Relaxed surfaces of Ca2Al3Au7 (P-6m2)

Miller indices refer to the conventional cell with roughly a = 5.7 Å, c = 8.5 Å. A slab's termination, or an adsorbate's site, needn't be the most stable one. Unless it was free, the lattice is the bulk crystal's, which may come from another functional.

A (11-23) slab (18 Al, 42 Au and 12 Ca atoms), relaxed in r2SCAN with the first 27 atoms held:
72
Lattice="9.9204 0 0 4.9602 12.0228 0 0 0 26.9006" pbc="T T F"
Au 9.904 5.235 11.377
Au 7.448 11.402 11.517
Au 12.409 11.382 11.536
Al 3.307 1.791 11.953
Al 6.614 1.791 11.953
Ca 9.92 1.791 11.953
Au 2.488 4.202 12.389
Au 7.448 4.222 12.369
Au 4.944 10.369 12.528
Ca 4.96 6.779 12.954
Al 8.267 6.779 12.954
Au 11.574 6.779 12.954
Au 4.944 3.188 13.381
Au 7.448 9.336 13.54
Au 12.409 9.356 13.52
Al 6.614 11.767 13.956
Ca 9.92 11.767 13.956
Al 13.227 11.767 13.956
Au 2.488 2.175 14.372
Au 7.448 2.155 14.392
Au 9.904 8.323 14.532
Al 3.307 4.732 14.958
Au 6.614 4.732 14.958
Ca 9.92 4.732 14.958
Au 9.904 1.142 15.384
Au 7.448 7.31 15.523
Au 12.409 7.289 15.543
Au 2.216 3.68 7.559
Al 3.484 5.767 7.996
Au 11.894 7.875 7.958
Au 9.402 9.029 8.035
Ca 9.801 5.874 8.187
Ca 4.892 2.671 8.429
Al 7.156 8.06 8.445
Au 5.995 5.483 8.497
Au 4.65 8.034 8.66
Al 8.192 10.982 9.037
Ca 4.816 11.258 9.038
Au 9.739 2.81 9.054
Au 11.634 10.369 9.117
Au 2.218 1.287 9.342
Au 7.44 1.369 9.526
Al 7.611 3.942 9.836
Al 1.922 3.909 10.016
Au 2.72 6.423 10.432
Au 4.952 0.344 10.485
Au 7.683 6.54 10.469
Au 6.365 8.961 10.702
Al 13.348 8.923 10.801
Ca 9.904 8.857 11.115
Ca 4.971 9.539 15.907
Al 11.515 9.665 15.94
Al 8.412 9.54 16.192
Au 7.492 11.84 16.234
Au 4.972 6.384 16.335
Au 12.675 11.848 16.505
Al 7.805 2.604 16.927
Au 2.434 2.388 17.28
Au 2.274 5.144 17.409
Au 7.767 5.235 17.642
Au 9.942 3.582 17.739
Au 10.073 10.625 17.835
Ca 4.969 3.861 18.04
Ca 10.095 7.333 18.041
Al 6.791 7.517 18.012
Al 3.492 7.2 18.213
Au 6.13 1.224 18.295
Au 12.473 9.496 18.298
Ca 0.219 0.398 18.435
Al 3.671 0.606 18.533
Au 7.481 10.221 18.664
Au 5.105 9.074 18.98

A (11-23) slab (18 Al, 42 Au and 12 Ca atoms), relaxed in r2SCAN with the first 27 atoms held:
72
Lattice="9.9204 0 0 4.9602 12.0228 0 0 0 27.0598" pbc="T T F"
Au 9.904 5.235 11.377
Au 7.448 11.402 11.517
Au 12.409 11.382 11.536
Al 3.307 1.791 11.953
Al 6.614 1.791 11.953
Ca 9.92 1.791 11.953
Au 2.488 4.202 12.389
Au 7.448 4.222 12.369
Au 4.944 10.369 12.528
Ca 4.96 6.779 12.954
Al 8.267 6.779 12.954
Au 11.574 6.779 12.954
Au 4.944 3.188 13.381
Au 7.448 9.336 13.54
Au 12.409 9.356 13.52
Al 6.614 11.767 13.956
Ca 9.92 11.767 13.956
Al 13.227 11.767 13.956
Au 2.488 2.175 14.372
Au 7.448 2.155 14.392
Au 9.904 8.323 14.532
Al 3.307 4.732 14.958
Au 6.614 4.732 14.958
Ca 9.92 4.732 14.958
Au 9.904 1.142 15.384
Au 7.448 7.31 15.523
Au 12.409 7.289 15.543
Au 2.309 4.083 7.666
Al 3.207 6.357 7.764
Au 9.303 9.068 8.09
Ca 9.879 6.004 8.19
Al 7.161 8.048 8.519
Au 9.919 2.63 8.601
Au 11.911 8.388 8.623
Au 4.802 7.771 9.048
Au 11.119 10.954 9.112
Al 8.501 11.233 9.11
Ca 5.017 11.049 9.232
Au 2.305 1.38 9.276
Au 7.732 1.335 9.577
Ca 4.955 4.222 9.753
Al 8.203 3.819 9.949
Au 4.967 1.234 10.116
Al 1.693 3.867 10.057
Au 7.367 6.15 10.164
Au 2.777 6.269 10.462
Au 6.636 8.701 10.993
Al 13.24 8.84 11.003
Ca 9.895 8.869 11.133
Ca 4.917 9.585 15.909
Al 11.531 9.715 15.892
Al 8.258 9.684 15.99
Au 2.439 0.067 16.361
Au 4.94 6.416 16.378
Au 7.557 0.031 16.467
Au 2.188 3.395 16.733
Al 7.595 2.781 16.927
Au 9.937 10.864 17.526
Au 7.694 5.341 17.667
Al 6.689 7.588 18.023
Au 9.697 3.573 18.088
Al 3.26 7.362 18.101
Ca 9.926 7.647 18.059
Au 5.849 1.422 18.203
Ca 4.738 4.105 18.28
Au 12.362 9.775 18.267
Ca 9.955 0.404 18.507
Au 7.446 10.095 18.484
Au 11.865 5.371 18.728
Al 3.485 0.566 18.794
Au 4.961 9.152 18.917
Au 2.076 2.502 19.338

A (11-22) slab (15 Al, 35 Au and 10 Ca atoms), relaxed in r2SCAN with the first 14 atoms held:
60
Lattice="9.9204 0 0 0 10.1755 0 0 0 26.7376" pbc="T T F"
Au 4.944 5.379 12.126
Au 9.904 0.464 12.244
Au 2.488 4.581 13.298
Au 7.448 4.565 13.322
Al 1.653 2.116 13.369
Ca 4.96 2.116 13.369
Al 8.267 2.116 13.369
Ca 0 7.203 13.369
Al 3.307 7.203 13.369
Au 6.614 7.203 13.369
Au 2.488 9.826 13.439
Au 7.448 9.842 13.416
Au 9.904 3.767 14.493
Au 4.944 9.028 14.611
Au 0.198 3.908 8.011
Al 8.485 5.793 8.432
Au 5.345 9.633 8.372
Au 2.674 3.015 8.534
Au 3.277 7.752 8.52
Ca 5.241 5.528 8.574
Al 1.958 5.62 8.686
Al 3.122 0.493 8.761
Ca 9.581 0.714 8.756
Au 7.539 8.156 8.777
Au 7.597 3.378 8.851
Au 5.142 2.091 9.573
Au 0.071 7.082 10.031
Au 1.694 9.274 10.406
Al 3.439 3.914 10.799
Au 7.427 1.176 10.884
Au 7.468 6.083 10.861
Al 6.535 3.66 11.098
Ca 0.036 3.978 11.053
Au 2.494 6.454 11.12
Al 8.32 8.849 11.087
Ca 4.94 8.898 11.147
Au 2.771 1.535 11.227
Au 2.771 2.696 15.511
Al 6.535 0.571 15.64
Ca 4.94 5.509 15.59
Au 2.494 7.953 15.618
Ca 0.036 0.253 15.684
Al 8.32 5.558 15.65
Al 3.439 0.318 15.939
Au 7.427 3.055 15.853
Au 7.468 8.324 15.877
Au 1.694 5.133 16.332
Au 0.071 7.325 16.707
Au 5.142 2.14 17.165
Au 7.597 0.854 17.886
Ca 9.581 3.517 17.981
Al 3.122 3.738 17.977
Au 7.539 6.251 17.96
Al 1.958 8.787 18.052
Au 2.674 1.217 18.204
Au 3.277 6.655 18.218
Ca 5.241 8.879 18.163
Al 8.485 8.614 18.306
Au 5.345 4.774 18.366
Au 0.198 0.323 18.727

A (10-10) slab (18 Al, 42 Au and 12 Ca atoms), relaxed in r2SCAN with the first 28 atoms held:
72
Lattice="10.1755 0 0 3.7277 9.4681 0 0 0 29.9006" pbc="T T F"
Au 5.088 0 12.47
Al 8.564 2.367 12.47
Au 1.864 4.734 12.47
Al 5.34 7.101 12.47
Ca 0 0 14.124
Au 6.912 1.242 14.14
Ca 3.476 2.367 14.124
Au 10.215 3.492 14.14
Ca 6.952 4.734 14.124
Au 3.688 5.976 14.14
Ca 10.427 7.101 14.124
Au 6.991 8.226 14.14
Al 5.088 0 15.777
Al 8.564 2.367 15.777
Al 1.864 4.734 15.777
Al 5.34 7.101 15.777
Au 7.71 0.07 16.596
Au 11.013 2.32 16.596
Au 6.114 2.414 16.596
Au 9.417 4.664 16.596
Au 4.486 4.805 16.596
Au 2.89 7.148 16.596
Au 7.789 7.054 16.596
Au 6.193 9.398 16.596
Al 0 0 17.43
Au 3.476 2.367 17.43
Al 6.952 4.734 17.43
Au 10.427 7.101 17.43
Au 0.536 0.195 8.512
Au 10.274 7.061 8.454
Au 2.68 1.829 8.646
Au 8.228 5.337 8.793
Ca 5.337 6.865 9.082
Al 12.301 8.357 9.141
Ca 8.567 2.401 9.19
Au 4.793 3.777 9.158
Ca 12.024 4.768 9.328
Ca 4.964 0.066 9.415
Al 6.889 4.683 10.78
Al 0.075 0.06 10.969
Al 3.407 2.469 10.974
Al 10.288 7.148 10.98
Au 10.889 2.492 11.224
Au 7.596 7.158 11.235
Au 6.192 2.316 11.344
Au 2.983 7.064 11.25
Au 11.478 9.443 11.54
Au 2.382 0.227 11.928
Au 9.284 4.917 11.881
Au 4.621 4.577 11.997
Ca 8.728 9.383 18.941
Au 5.336 3.813 19.126
Ca 11.757 4.611 19.104
Ca 5.367 7.097 19.144
Au 12.55 8.227 19.133
Au 1.805 0.868 19.186
Au 8.49 6.125 19.176
Ca 8.224 2.257 19.314
Al 9.879 0.075 21.036
Au 10.856 2.508 21.187
Au 5.641 1.942 21.333
Al 9.761 6.891 21.291
Au 11.068 9.255 21.252
Al 3.061 1.562 21.372
Al 6.349 4.289 21.358
Au 8.988 4.376 21.407
Au 12.274 6.492 21.424
Au 3.525 4.103 21.498
Au 7.159 6.497 21.893
Au 5.536 8.722 21.912
Au 8.33 8.96 21.861
Al 4.566 6.393 22.226

A (10-11) slab (18 Al, 42 Au and 12 Ca atoms), relaxed in r2SCAN with the first 26 atoms held:
72
Lattice="10.1755 0 0 -3.2239 10.9921 0 0 0 27.8375" pbc="T T F"
Ca 6.952 2.039 11.783
Ca 5.34 7.535 11.783
Au 1.864 0.547 12.495
Au 0.252 6.043 12.495
Au 7.789 5.269 12.812
Au 6.177 10.765 12.812
Au 3.688 2.589 12.897
Au 2.89 5.31 12.897
Au 2.076 8.085 12.897
Au 1.278 10.806 12.897
Al 5.34 4.55 13.207
Al 3.728 10.047 13.207
Ca 0.252 3.058 13.919
Ca -1.36 8.554 13.919
Al 5.34 1.566 14.631
Al 3.728 7.062 14.631
Au 7.805 0.782 14.927
Au 6.991 3.557 14.927
Au 6.193 6.278 14.927
Au 5.379 9.053 14.927
Au 2.874 0.843 15.054
Au 1.262 6.339 15.054
Al 0.252 0.074 15.343
Al -1.36 5.57 15.343
Ca 3.728 4.078 16.055
Ca 2.116 9.574 16.055
Ca 6.682 10.946 7.16
Au -1.123 9.349 7.945
Au 0.71 2.577 7.961
Au 4.671 8.929 8.414
Au 7.031 0.502 8.52
Au 3.024 3.714 8.76
Al 7.083 8.129 8.811
Au 1.468 9.585 8.756
Al 8.584 2.507 8.871
Au 6.06 2.986 9.038
Au 5.273 6.345 8.96
Ca 2.963 0.889 9.537
Ca 2.009 6.575 9.781
Al 7.163 5.07 10.228
Au -0.532 4.391 10.344
Au -1.3 7.028 10.349
Al 5.541 10.571 10.272
Au 4.608 4.47 10.828
Au 3.211 9.655 10.822
Au -0.084 1.737 10.881
Au -2.344 9.509 10.884
Al 1.878 3.584 11.116
Al 0.312 9.028 11.068
Au 8.959 2.612 16.608
Au 4.17 7.244 17.007
Au -1.265 10.022 16.997
Au 6.183 1.776 17.096
Au -0.404 7.371 17.059
Au 6.986 7.829 17.051
Au 0.52 4.637 17.185
Au 1.329 1.848 17.414
Al 3.724 1.028 17.489
Al 1.903 6.595 18.008
Ca 5.522 10.579 18.045
Ca 7.133 4.792 18.098
Al 2.092 3.745 18.976
Al 0.31 8.947 18.982
Au 4.185 5.429 19.15
Au 3.13 8.659 19.171
Al 5.552 7.617 19.307
Au 9.341 2.208 19.393
Au 4.451 2.748 19.362
Au 1.792 10.98 19.418
Au -2.263 8.794 19.496
Al 6.851 1.772 19.646
Ca 1.95 0.579 20.152

A (11-20) slab (12 Al, 28 Au and 8 Ca atoms), relaxed in r2SCAN with the first 20 atoms held:
48
Lattice="8.4105 0 0 0 9.9204 0 0 0 26.4751" pbc="T T F"
Ca 0 0 11.82
Ca 4.205 0 11.82
Al 0 3.307 11.82
Au 4.205 3.307 11.82
Au 1.998 4.977 11.82
Au 6.412 4.977 11.82
Al 0 6.614 11.82
Al 4.205 6.614 11.82
Au 1.998 7.432 13.238
Au 6.412 7.432 13.238
Au 1.998 2.472 13.266
Au 6.412 2.472 13.266
Au 1.998 0.016 14.684
Au 6.412 0.016 14.684
Al 0 1.653 14.684
Al 4.205 1.653 14.684
Ca 0 4.96 14.684
Ca 4.205 4.96 14.684
Al 0 8.267 14.684
Au 4.205 8.267 14.684
Au 6.858 3.361 7.557
Au 7.082 6.098 7.793
Au 2.832 2.42 7.954
Al 5.126 1.52 8.295
Al 0.118 1.749 8.606
Ca 0.937 4.705 8.793
Au 4.271 9.113 8.988
Au 7.003 9.735 9.009
Ca 4.642 4.762 9.137
Au 1.613 9.658 9.067
Al 0.069 7.693 9.156
Au 2.457 7.096 9.971
Au 6.126 7.417 10.305
Au 6.437 2.316 10.388
Au 1.843 2.241 10.48
Au 1.879 7.082 15.941
Au 1.772 2.195 16.465
Au 6.508 7.708 16.546
Au 6.924 2.127 16.689
Au 4.385 3 16.884
Au 6.39 4.967 17.206
Ca 4.238 9.85 17.343
Au 2.375 4.793 17.398
Al 4.283 6.647 17.432
Ca 0.216 9.749 17.59
Al 0.103 6.487 17.747
Al 0.138 3.654 17.793
Au 2.291 7.748 18.637
